Relaxed crystal structures

La3MgAl2 (P-3m1), relaxed in r2SCAN:
{"group": "P-3m1", "cell": {"a": 5.461, "c": 13.387}, "sites": [["La", "2c", 0, 0, 0.2421], ["La", "2d", "1/3", "2/3", 0.0753], ["La", "2d", "1/3", "2/3", 0.582], ["Mg", "2d", "1/3", "2/3", 0.3285], ["Al", "1a", 0, 0, 0], ["Al", "1b", 0, 0, 0.5], ["Al", "2d", "1/3", "2/3", 0.8249]]}

La3MgAl2 (P4/mmm), relaxed in r2SCAN:
{"group": "P4/mmm", "cell": {"a": 3.814, "c": 11.975}, "sites": [["Mg", "1a", 0, 0, 0], ["Al", "2g", 0, 0, 0.3352], ["La", "2h", 0.5, 0.5, 0.182], ["La", "1d", 0.5, 0.5, 0.5]]}

Hf3Nb2Al3 (P63/mcm), relaxed in r2SCAN:
{"group": "P6_3/mcm", "cell": {"a": 8.042, "c": 5.38}, "sites": [["Hf", "6g", 0.242, 0, 0.25], ["Nb", "4d", "1/3", "2/3", 0], ["Al", "6g", 0.5981, 0, 0.25]]}

Hf3Nb2Al3 (P63/mcm), relaxed in PBEsol:
{"group": "P6_3/mcm", "cell": {"a": 8.011, "c": 5.304}, "sites": [["Hf", "6g", 0.2406, 0, 0.25], ["Nb", "4d", "1/3", "2/3", 0], ["Al", "6g", 0.5976, 0, 0.25]]}
